Relaxed structures: Ga3VO7

In Ga3VO7, every Ga atom was replaced by Al or In. Each began in the structure of Ga3VO7, and the atoms and the lattice relaxed within its symmetry.

Ga3VO7 (R3m), relaxed in HSE06 (VASP):
{"group": "R3m", "cell": {"a": 8.094, "c": 6.945}, "sites": [["Ga", "9b", 0.2081, 0.4162, 0.6669], ["O", "3a", 0, 0, 0.1501], ["O", "9b", 0.0736, 0.5368, 0.5595], ["O", "9b", 0.1091, 0.5546, 0.1486], ["V", "3a", 0, 0, 0.4077]]}

Ga3VO7 (R3m), relaxed in PBEsol (VASP):
{"group": "R3m", "cell": {"a": 8.089, "c": 6.961}, "sites": [["Ga", "9b", 0.2079, 0.4157, 0.6675], ["O", "3a", 0, 0, 0.148], ["O", "9b", 0.0719, 0.5359, 0.5613], ["O", "9b", 0.1071, 0.5536, 0.1475], ["V", "3a", 0, 0, 0.406]]}

Al3VO7 (R3m), relaxed in PBEsol (VASP):
{"group": "R3m", "cell": {"a": 7.867, "c": 6.773}, "sites": [["Al", "9b", 0.2105, 0.421, 0.6666], ["O", "3a", 0, 0, 0.1416], ["O", "9b", 0.0714, 0.5357, 0.5577], ["O", "9b", 0.1027, 0.5513, 0.1534], ["V", "3a", 0, 0, 0.4081]]}

Al3VO7 (R3m), relaxed in r2SCAN (VASP):
{"group": "R3m", "cell": {"a": 7.857, "c": 6.747}, "sites": [["Al", "9b", 0.2107, 0.4213, 0.6664], ["O", "3a", 0, 0, 0.1418], ["O", "9b", 0.0716, 0.5358, 0.5575], ["O", "9b", 0.102, 0.551, 0.1534], ["V", "3a", 0, 0, 0.4091]]}

In3VO7 (R3m), relaxed in PBEsol (VASP):
{"group": "R3m", "cell": {"a": 8.625, "c": 7.578}, "sites": [["In", "9b", 0.2034, 0.4068, 0.6716], ["O", "3a", 0, 0, 0.1614], ["O", "9b", 0.075, 0.5375, 0.5656], ["O", "9b", 0.107, 0.2139, 0.4703], ["V", "3a", 0, 0, 0.3988]]}

In3VO7 (R3m), relaxed in r2SCAN (VASP):
{"group": "R3m", "cell": {"a": 8.624, "c": 7.595}, "sites": [["In", "9b", 0.2031, 0.4062, 0.6723], ["O", "3a", 0, 0, 0.163], ["O", "9b", 0.0767, 0.5383, 0.565], ["O", "9b", 0.1073, 0.2146, 0.4696], ["V", "3a", 0, 0, 0.3991]]}

Al3VO7 (R3m), held on the lattice of Ga3VO7, relaxed in HSE06 (VASP):
{"group": "R3m", "cell": {"a": 8.095, "c": 6.944}, "sites": [["Al", "9b", 0.2113, 0.4225, 0.6613], ["O", "3a", 0, 0, 0.1455], ["O", "9b", 0.0765, 0.5382, 0.5538], ["O", "9b", 0.1101, 0.5551, 0.1598], ["V", "3a", 0, 0, 0.4124]]}

Al3VO7 (R3m), held on the lattice of Ga3VO7, relaxed in PBEsol (VASP):
{"group": "R3m", "cell": {"a": 8.089, "c": 6.961}, "sites": [["Al", "9b", 0.2111, 0.4221, 0.6627], ["O", "3a", 0, 0, 0.1436], ["O", "9b", 0.0752, 0.5376, 0.5545], ["O", "9b", 0.1085, 0.5542, 0.1591], ["V", "3a", 0, 0, 0.4105]]}

Al3VO7 (R3m), held on the lattice of Ga3VO7, relaxed in r2SCAN (VASP):
{"group": "R3m", "cell": {"a": 8.094, "c": 6.958}, "sites": [["Al", "9b", 0.2112, 0.4224, 0.6622], ["O", "3a", 0, 0, 0.144], ["O", "9b", 0.0758, 0.5379, 0.5543], ["O", "9b", 0.108, 0.554, 0.1593], ["V", "3a", 0, 0, 0.4112]]}
